Relaxed structures from a DFT study of SiH(NMe2)3 adsorbed on bare rutile SnO2(110)

They can include metastable forms and reference structures, such as a clean host or a free molecule. Learned potentials proposed many of the starting structures, and made any amorphous part.

A slab (C6H19N3O96SiSn48), relaxed in r2SCAN+rVV10 with the first 72 atoms held:
173
Lattice="11.7086 0 0 4.0184 10.9974 0 0 0 34" pbc="T T F"
O 7.163 0.916 5
O 9.784 2.749 5
O 12.405 4.582 5
O 3.318 6.415 5
O 5.939 8.248 5
O 8.56 10.081 5
Sn 5.852 0 6.164
Sn 8.473 1.833 6.164
Sn 11.095 3.666 6.164
Sn 13.716 5.498 6.164
Sn 4.628 7.331 6.164
Sn 7.25 9.164 6.164
O 9.682 0.104 6.285
O 4.644 1.728 6.286
O 12.303 1.937 6.285
O 7.265 3.561 6.286
O 3.216 3.77 6.285
O 9.886 5.394 6.286
O 5.837 5.603 6.285
O 12.507 7.226 6.286
O 8.458 7.436 6.285
O 3.42 9.059 6.286
O 11.079 9.269 6.285
O 6.041 10.892 6.286
Sn 11.706 0 6.57
Sn 2.619 1.833 6.57
Sn 5.24 3.666 6.57
Sn 7.861 5.498 6.57
Sn 10.482 7.331 6.57
Sn 13.104 9.164 6.57
O 7.163 0.916 7.616
O 9.784 2.749 7.616
O 12.405 4.582 7.616
O 3.318 6.415 7.616
O 5.939 8.248 7.616
O 8.56 10.08 7.616
O 11.706 0 8.556
O 2.619 1.833 8.556
O 5.24 3.666 8.556
O 7.861 5.499 8.556
O 10.482 7.332 8.556
O 13.103 9.165 8.556
Sn 7.163 0.916 9.634
Sn 9.784 2.749 9.634
Sn 12.405 4.582 9.634
Sn 3.317 6.415 9.634
Sn 5.939 8.248 9.634
Sn 8.56 10.081 9.634
O 9.226 0.756 9.745
O 5.099 1.077 9.744
O 11.848 2.589 9.745
O 7.72 2.91 9.744
O 2.76 4.421 9.745
O 10.341 4.743 9.744
O 5.381 6.254 9.745
O 12.962 6.576 9.744
O 8.002 8.087 9.745
O 3.875 8.409 9.744
O 10.623 9.92 9.745
O 6.496 10.242 9.744
Sn 1.308 0.916 9.898
Sn 3.929 2.749 9.898
Sn 6.551 4.582 9.898
Sn 9.172 6.415 9.898
Sn 11.793 8.248 9.898
Sn 14.414 10.081 9.898
O 11.706 0 11.166
O 2.619 1.833 11.166
O 5.24 3.666 11.166
O 7.861 5.498 11.166
O 10.482 7.331 11.166
O 13.104 9.164 11.166
O 7.183 0.944 11.719
O 3.283 6.406 11.719
O 5.931 8.256 11.707
O 8.554 10.091 11.707
O 9.802 2.776 11.764
O 12.372 4.574 11.764
Sn 5.862 0.013 12.954
Sn 8.501 1.86 13.03
Sn 13.68 5.481 13.03
Sn 4.612 7.326 12.954
Sn 7.245 9.169 12.974
O 9.644 0.163 13.129
O 4.684 1.677 13.141
Sn 11.091 3.669 13.122
O 3.173 3.825 13.13
O 5.79 5.662 13.113
O 8.413 7.5 13.116
O 3.453 9.004 13.141
O 11.039 9.332 13.113
O 6.078 10.838 13.146
Sn 11.7 0.005 13.235
Sn 2.616 1.84 13.235
O 12.266 1.989 13.156
O 7.298 3.515 13.164
Sn 5.233 3.673 13.234
O 9.916 5.351 13.184
Sn 7.854 5.506 13.235
O 12.538 7.179 13.164
Sn 10.477 7.34 13.235
Sn 13.099 9.173 13.235
O 7.169 0.9 14.308
O 3.33 6.402 14.307
O 5.935 8.231 14.3
O 8.576 10.078 14.3
O 9.78 2.731 14.455
O 12.422 4.578 14.455
O 11.683 0.003 15.248
O 2.622 1.855 15.247
O 7.809 5.556 15.247
O 10.445 7.4 15.247
O 5.203 3.701 15.253
O 13.081 9.21 15.254
Sn 7.165 0.922 16.276
Sn 3.31 6.414 16.275
Sn 5.926 8.253 16.276
Sn 8.559 10.093 16.276
O 5.142 1.033 16.55
Sn 9.769 2.767 16.538
O 7.707 2.865 16.526
Sn 12.393 4.599 16.538
O 13.008 6.57 16.527
O 3.9 8.352 16.549
O 6.532 10.188 16.497
Sn 1.313 0.907 16.633
O 10.346 4.735 16.572
O 5.328 6.322 16.612
Sn 9.151 6.443 16.643
O 7.948 8.164 16.61
O 10.577 9.992 16.613
O 9.159 0.794 16.671
O 11.819 2.626 16.663
Sn 3.935 2.749 16.688
O 2.747 4.497 16.67
Sn 6.524 4.593 16.666
Sn 11.791 8.275 16.666
Sn 14.411 10.075 16.689
O 2.686 1.712 17.835
O 7.827 5.542 17.839
O 10.454 7.375 17.84
O 4.106 10.891 17.836
O 5.251 3.653 17.88
O 13.11 9.149 17.881
N 9.762 2.903 18.93
N 12.269 4.643 18.933
H 7.769 2.184 19.082
H 7.91 3.959 19.116
H 13.642 6.255 19.08
H 11.928 6.747 19.11
H 9.697 0.801 19.152
H 2.551 3.964 19.155
H 11.315 1.457 19.251
H 1.368 2.682 19.264
H 9.793 5.536 19.259
C 8.358 3.025 19.447
C 12.647 6.003 19.445
C 10.283 1.64 19.525
C 1.56 3.714 19.532
Si 10.599 4.374 19.591
H 8.375 2.979 20.54
H 12.683 5.976 20.538
H 10.164 1.679 20.61
H 1.569 3.845 20.615
N 10.642 4.309 21.299
H 9.437 6.039 21.387
H 11.836 2.597 21.639
C 9.923 5.329 22.054
C 11.295 3.364 22.187
H 9.153 4.871 22.688
H 10.608 5.884 22.707
H 10.559 2.864 22.831
H 12.01 3.878 22.843

A slab (C6H19N3O96SiSn48), relaxed in r2SCAN+rVV10 with the first 72 atoms held:
173
Lattice="11.7086 0 0 4.0184 10.9974 0 0 0 34" pbc="T T F"
O 7.163 0.916 5
O 9.784 2.749 5
O 12.405 4.582 5
O 3.318 6.415 5
O 5.939 8.248 5
O 8.56 10.081 5
Sn 5.852 0 6.164
Sn 8.473 1.833 6.164
Sn 11.095 3.666 6.164
Sn 13.716 5.498 6.164
Sn 4.628 7.331 6.164
Sn 7.25 9.164 6.164
O 9.682 0.104 6.285
O 4.644 1.728 6.286
O 12.303 1.937 6.285
O 7.265 3.561 6.286
O 3.216 3.77 6.285
O 9.886 5.394 6.286
O 5.837 5.603 6.285
O 12.507 7.226 6.286
O 8.458 7.436 6.285
O 3.42 9.059 6.286
O 11.079 9.269 6.285
O 6.041 10.892 6.286
Sn 11.706 0 6.57
Sn 2.619 1.833 6.57
Sn 5.24 3.666 6.57
Sn 7.861 5.498 6.57
Sn 10.482 7.331 6.57
Sn 13.104 9.164 6.57
O 7.163 0.916 7.616
O 9.784 2.749 7.616
O 12.405 4.582 7.616
O 3.318 6.415 7.616
O 5.939 8.248 7.616
O 8.56 10.08 7.616
O 11.706 0 8.556
O 2.619 1.833 8.556
O 5.24 3.666 8.556
O 7.861 5.499 8.556
O 10.482 7.332 8.556
O 13.103 9.165 8.556
Sn 7.163 0.916 9.634
Sn 9.784 2.749 9.634
Sn 12.405 4.582 9.634
Sn 3.317 6.415 9.634
Sn 5.939 8.248 9.634
Sn 8.56 10.081 9.634
O 9.226 0.756 9.745
O 5.099 1.077 9.744
O 11.848 2.589 9.745
O 7.72 2.91 9.744
O 2.76 4.421 9.745
O 10.341 4.743 9.744
O 5.381 6.254 9.745
O 12.962 6.576 9.744
O 8.002 8.087 9.745
O 3.875 8.409 9.744
O 10.623 9.92 9.745
O 6.496 10.242 9.744
Sn 1.308 0.916 9.898
Sn 3.929 2.749 9.898
Sn 6.551 4.582 9.898
Sn 9.172 6.415 9.898
Sn 11.793 8.248 9.898
Sn 14.414 10.081 9.898
O 11.706 0 11.166
O 2.619 1.833 11.166
O 5.24 3.666 11.166
O 7.861 5.498 11.166
O 10.482 7.331 11.166
O 13.104 9.164 11.166
O 7.18 0.927 11.722
O 9.787 2.751 11.742
O 12.388 4.57 11.727
O 3.314 6.412 11.713
O 5.94 8.248 11.716
O 8.561 10.08 11.713
Sn 5.858 0.004 12.967
Sn 8.486 1.841 13.028
Sn 11.084 3.657 13.04
Sn 13.707 5.493 12.975
Sn 4.627 7.329 12.977
Sn 7.252 9.165 12.981
O 4.684 1.672 13.131
O 3.177 3.825 13.139
O 5.796 5.659 13.138
O 12.545 7.171 13.136
O 8.419 7.494 13.139
O 3.459 9 13.133
O 11.04 9.325 13.136
O 6.084 10.836 13.136
O 9.644 0.156 13.151
Sn 2.622 1.833 13.243
O 12.268 1.989 13.158
O 7.302 3.508 13.153
Sn 5.239 3.665 13.246
O 9.922 5.341 13.158
Sn 7.861 5.499 13.245
Sn 10.483 7.333 13.246
Sn 13.103 9.162 13.244
Sn 4.017 10.995 13.241
O 7.143 0.91 14.321
O 12.418 4.595 14.334
O 3.322 6.413 14.315
O 5.939 8.249 14.322
O 8.563 10.084 14.321
O 9.778 2.745 14.406
O 2.652 1.819 15.264
O 5.228 3.667 15.267
O 7.843 5.52 15.263
O 10.479 7.354 15.267
O 13.107 9.147 15.263
O 4.034 10.967 15.252
Sn 7.149 0.911 16.299
Sn 12.407 4.595 16.322
Sn 3.327 6.418 16.294
Sn 5.944 8.248 16.301
Sn 8.559 10.079 16.301
O 11.851 2.649 16.535
Sn 9.788 2.73 16.457
O 9.155 0.762 16.55
O 5.126 1.017 16.624
O 7.72 2.838 16.591
O 2.732 4.489 16.612
O 10.388 4.705 16.565
O 5.35 6.313 16.601
O 13.018 6.542 16.576
O 7.968 8.141 16.61
O 3.922 8.355 16.609
O 10.577 9.968 16.614
O 6.538 10.186 16.607
Sn 1.315 0.927 16.667
Sn 3.928 2.756 16.722
Sn 6.55 4.576 16.69
Sn 9.183 6.41 16.685
Sn 11.8 8.251 16.715
Sn 14.409 10.079 16.684
O 11.707 0.02 17.845
O 2.599 1.844 17.89
O 5.232 3.689 17.89
O 7.875 5.491 17.869
O 10.496 7.311 17.887
O 13.118 9.161 17.891
H 9.863 2.573 18.456
H 12.112 5.122 18.612
H 12.681 3.434 19.005
H 7.784 3.975 19.331
C 12.266 4.36 19.413
H 6.756 2.592 19.775
H 10.264 6.101 19.837
H 15.144 10.374 19.875
H 1.376 0.992 20.038
Si 10.172 2.681 20.048
H 9.503 0.022 20.083
C 7.484 3.322 20.15
N 11.035 4.151 20.123
H 13.033 4.809 20.057
C 10.508 0.013 20.509
N 11.068 1.357 20.577
C 10.444 5.379 20.643
N 8.639 2.678 20.752
C 0.779 1.367 20.878
H 6.971 3.947 20.89
H 1.114 2.375 21.12
H 9.504 5.155 21.143
H 11.126 5.84 21.367
H 14.471 10.576 21.516
H 0.968 0.731 21.749
H 7.637 1.077 21.704
C 8.314 1.908 21.939
H 9.215 1.504 22.396
H 7.813 2.552 22.671

A slab (C6H19N3O96SiSn48), relaxed in r2SCAN+rVV10 with the first 72 atoms held:
173
Lattice="11.7086 0 0 4.0184 10.9974 0 0 0 34" pbc="T T F"
O 7.163 0.916 5
O 9.784 2.749 5
O 12.405 4.582 5
O 3.318 6.415 5
O 5.939 8.248 5
O 8.56 10.081 5
Sn 5.852 0 6.164
Sn 8.473 1.833 6.164
Sn 11.095 3.666 6.164
Sn 13.716 5.498 6.164
Sn 4.628 7.331 6.164
Sn 7.25 9.164 6.164
O 9.682 0.104 6.285
O 4.644 1.728 6.286
O 12.303 1.937 6.285
O 7.265 3.561 6.286
O 3.216 3.77 6.285
O 9.886 5.394 6.286
O 5.837 5.603 6.285
O 12.507 7.226 6.286
O 8.458 7.436 6.285
O 3.42 9.059 6.286
O 11.079 9.269 6.285
O 6.041 10.892 6.286
Sn 11.706 0 6.57
Sn 2.619 1.833 6.57
Sn 5.24 3.666 6.57
Sn 7.861 5.498 6.57
Sn 10.482 7.331 6.57
Sn 13.104 9.164 6.57
O 7.163 0.916 7.616
O 9.784 2.749 7.616
O 12.405 4.582 7.616
O 3.318 6.415 7.616
O 5.939 8.248 7.616
O 8.56 10.08 7.616
O 11.706 0 8.556
O 2.619 1.833 8.556
O 5.24 3.666 8.556
O 7.861 5.499 8.556
O 10.482 7.332 8.556
O 13.103 9.165 8.556
Sn 7.163 0.916 9.634
Sn 9.784 2.749 9.634
Sn 12.405 4.582 9.634
Sn 3.317 6.415 9.634
Sn 5.939 8.248 9.634
Sn 8.56 10.081 9.634
O 9.226 0.756 9.745
O 5.099 1.077 9.744
O 11.848 2.589 9.745
O 7.72 2.91 9.744
O 2.76 4.421 9.745
O 10.341 4.743 9.744
O 5.381 6.254 9.745
O 12.962 6.576 9.744
O 8.002 8.087 9.745
O 3.875 8.409 9.744
O 10.623 9.92 9.745
O 6.496 10.242 9.744
Sn 1.308 0.916 9.898
Sn 3.929 2.749 9.898
Sn 6.551 4.582 9.898
Sn 9.172 6.415 9.898
Sn 11.793 8.248 9.898
Sn 14.414 10.081 9.898
O 11.706 0 11.166
O 2.619 1.833 11.166
O 5.24 3.666 11.166
O 7.861 5.498 11.166
O 10.482 7.331 11.166
O 13.104 9.164 11.166
O 7.159 0.916 11.729
O 9.785 2.786 11.739
O 3.291 6.41 11.732
O 5.955 8.239 11.724
O 8.57 10.066 11.733
O 12.386 4.606 11.753
Sn 5.851 0.005 13.001
Sn 8.475 1.836 12.979
Sn 11.108 3.677 13.04
Sn 13.696 5.49 13.043
Sn 4.625 7.331 12.966
Sn 7.249 9.168 12.999
O 9.65 0.171 13.139
O 4.677 1.669 13.162
O 12.265 1.994 13.172
O 7.295 3.505 13.183
Sn 5.224 3.661 13.227
O 3.165 3.82 13.167
O 9.915 5.356 13.248
Sn 7.847 5.492 13.219
O 5.795 5.653 13.16
O 12.54 7.186 13.213
Sn 10.488 7.343 13.224
O 8.424 7.485 13.218
O 3.465 9.01 13.166
Sn 13.115 9.183 13.226
O 11.044 9.326 13.184
O 6.079 10.835 13.171
Sn 11.709 0.006 13.256
Sn 2.614 1.831 13.257
O 9.773 2.74 14.343
O 3.348 6.413 14.322
O 5.945 8.234 14.343
O 7.173 0.91 14.361
O 12.39 4.58 14.44
O 8.569 10.072 14.356
O 11.7 0.023 15.302
O 2.62 1.808 15.298
O 5.197 3.635 15.26
O 7.785 5.483 15.288
O 10.485 7.404 15.324
O 13.126 9.271 15.259
Sn 9.792 2.723 16.31
Sn 3.333 6.417 16.291
Sn 5.939 8.25 16.328
Sn 8.547 10.104 16.339
Sn 7.166 0.912 16.352
O 12.998 6.598 16.435
Sn 12.395 4.627 16.504
Sn 9.143 6.416 16.497
O 5.147 1.029 16.649
O 2.738 4.496 16.623
Sn 6.462 4.52 16.637
O 10.288 4.71 16.625
O 5.368 6.294 16.638
O 3.911 8.35 16.639
Sn 11.88 8.313 16.589
O 9.183 0.808 16.701
Sn 1.303 0.924 16.739
Sn 3.899 2.737 16.73
O 11.79 2.667 16.694
O 7.763 2.892 16.662
O 8.009 8.118 16.671
O 10.576 9.926 16.73
O 6.533 10.174 16.66
Sn 14.448 10.099 16.758
O 2.607 1.84 17.933
O 5.226 3.667 17.916
O 7.798 5.616 17.879
O 13.122 9.104 17.906
O 11.714 0.019 17.95
O 10.565 7.05 17.988
H 8.318 5.28 18.639
H 10.06 3.27 18.898
N 12.381 5.12 18.885
H 2.763 5.454 18.853
H 13.496 6.972 18.86
H 11.929 3.05 19.232
C 13.578 5.951 19.238
Si 10.922 6.139 19.314
H 1.884 3.486 19.451
H 10.972 9.011 19.501
H 8.444 3.383 19.603
C 12.573 3.832 19.615
C 9.498 3.65 19.749
N 9.641 5.098 19.871
H 13.679 5.998 20.325
C 11.329 8.671 20.47
H 9.86 3.122 20.639
N 11.248 7.224 20.575
H 12.358 9.029 20.581
H 12.401 3.961 20.688
H 7.719 5.31 20.719
C 8.754 5.602 20.929
H 8.802 6.687 20.983
H 10.71 9.132 21.25
H 9.027 5.189 21.907
C 11.586 6.743 21.898
H 11.495 5.656 21.957
H 12.614 7.011 22.176
H 10.918 7.176 22.654
